Relaxed structures from a DFT study of the aqueous equilibrium [NbOF3(OH)(H2O)]⁻ ⇌ [NbOF3(OH)2]²⁻ + H⁺

They can include metastable forms and fragments. Learned potentials proposed many of the starting structures.

A dissolved species (3 F, 2 H, 1 Nb and 3 O atoms, charge -2, singlet), relaxed in B3LYP-D4 in a continuum of water:
9
pbc="F F F"
Nb -0.13 -0.093 -0.466
F -2.112 -0.356 -0.66
F -0.503 1.591 -1.497
F -0.642 1.063 1.234
O 0.393 -1.102 -1.819
O -0.092 -1.591 0.864
O 1.711 0.594 -0.072
H -0.368 -1.334 1.756
H 1.744 1.228 0.66

A dissolved species (3 F, 1 Nb and 2 O atoms, charge -2, singlet), relaxed in B3LYP-D4 in a continuum of water:
6
pbc="F F F"
Nb -0.043 0.041 -0.081
F -1.576 -1.089 0.556
F 0.818 -0.779 1.549
F 1.765 0.908 -0.207
O -0.962 1.575 -0.089
O -0.003 -0.656 -1.728

A dissolved species (3 F, 2 H, 1 Nb and 3 O atoms, charge -2, singlet), relaxed in B3LYP-D4 in a continuum of water:
9
pbc="F F F"
Nb -0.022 -0.323 -0.197
F 1.799 0.418 0.562
F 0.697 -2.13 0.331
F 1.019 -0.679 -1.878
O -1.6 -0.884 -0.759
O -0.638 -0.044 1.69
O -0.246 1.583 -0.785
H 0.06 0.267 2.286
H -1.07 1.792 -1.249

A dissolved species (3 F, 2 H, 1 Nb and 3 O atoms, charge -2, singlet), relaxed in B3LYP-D4 in a continuum of water:
9
pbc="F F F"
Nb 0.129 0.117 0.114
F 0.578 0.961 -1.637
F -0.533 -0.96 1.657
F -1.019 -1.221 -1.046
O 1.115 1.211 1.087
O 1.587 -1.248 -0.192
O -1.604 1.156 0.132
H 1.326 -2.016 -0.722
H -1.58 2 0.607

A dissolved species (3 F, 2 H, 1 Nb and 3 O atoms, charge -2, singlet), relaxed in B3LYP-D4 in a continuum of water:
9
pbc="F F F"
Nb -0.119 -0.255 -0.182
F -0.603 -1.213 1.619
F -1.915 -0.916 -0.818
F 0.489 -2.078 -0.788
O -1.039 1.295 0.7
O 0.313 0.602 -1.665
O 1.647 0.003 0.735
H -1.105 2.106 0.175
H 2.332 0.457 0.224

A dissolved species with 12 outer waters (3 F, 26 H, 1 Nb and 15 O atoms, charge -2, singlet), relaxed in B3LYP-D4 in a continuum of water:
45
pbc="F F F"
Nb -1.055 -0.61 0.153
F -3.007 -1.109 0.089
F -1.644 0.778 -1.181
F -1.779 0.913 1.527
O -0.469 -1.77 -1.044
O -0.871 -1.74 1.753
O 0.688 0.309 0.409
H -1.058 -1.356 2.635
H 0.823 1.001 1.102
O -1.52 -0.063 3.971
H -0.713 0.283 4.382
H -1.632 0.465 3.145
O -3.983 -2.91 -1.687
H -3.653 -2.253 -1.036
H -4.946 -2.893 -1.584
O 2.775 -2.799 -3.399
H 3.681 -2.461 -3.34
H 2.527 -3.026 -2.467
O 1.866 -3.22 -0.831
H 0.996 -2.778 -0.978
H 2.382 -2.521 -0.358
O 0.678 -4.032 1.692
H 0.111 -3.228 1.757
H 1.151 -3.907 0.845
O 1.862 1.38 -1.854
H 1.568 0.699 -2.502
H 1.516 1.018 -1.005
O 1.202 2.303 2.262
H 0.493 2.882 1.891
H 2.035 2.735 2.021
O -0.367 3.098 -1.647
H -0.953 2.312 -1.592
H 0.513 2.677 -1.779
O -2.926 5.346 1.46
H -2.482 6.07 1.927
H -2.221 4.667 1.323
O 3.005 -1.116 0.519
H 3.635 -0.618 -0.024
H 2.171 -0.58 0.491
O 0.838 -0.757 -3.358
H 0.319 -1.106 -2.601
H 1.552 -1.423 -3.474
O -1.002 3.418 1.059
H -0.724 3.404 0.112
H -1.383 2.519 1.213

A dissolved species with 12 outer waters (3 F, 26 H, 1 Nb and 15 O atoms, charge -2, singlet), relaxed in B3LYP-D4 in a continuum of water:
45
pbc="F F F"
Nb 0.283 0.6 -0.879
F -1.519 1.403 -1.365
F 0.822 1.456 -2.613
F 0.667 2.513 -0.105
O -0.013 -1.017 -1.582
O -0.509 0.175 0.899
O 2.155 0.283 -0.401
H -0.985 0.842 1.441
H 2.582 -0.577 -0.638
O 1.162 -2.411 -3.611
H 0.691 -1.947 -2.875
H 0.469 -2.621 -4.254
O 0.542 5.297 3.419
H 0.313 6.237 3.366
H 0.042 4.875 2.675
O 3.289 -2.184 -0.874
H 2.498 -2.666 -0.524
H 3.978 -2.309 -0.204
O -3.76 0.953 0.111
H -3.024 1.179 -0.499
H -3.577 0.009 0.326
O 2.482 -0.005 -4.266
H 2.083 -0.891 -4.12
H 1.937 0.58 -3.703
O -2.296 1.906 2.213
H -2.666 1.676 3.079
H -2.96 1.607 1.539
O -2.284 -2.49 -1.876
H -1.436 -1.982 -1.852
H -2.014 -3.419 -1.942
O 2.866 0.072 2.286
H 2.191 -0.595 2.523
H 2.66 0.257 1.342
O 0.67 -1.75 2.365
H 0.1 -2.032 3.096
H 0.167 -1.036 1.889
O 0.873 -3.182 -0.027
H 0.465 -2.487 -0.588
H 0.797 -2.812 0.882
O -0.84 4.103 1.381
H -1.438 3.422 1.762
H -0.239 3.57 0.805
O -2.712 -1.566 0.733
H -2.634 -1.993 -0.15
H -1.882 -1.043 0.814
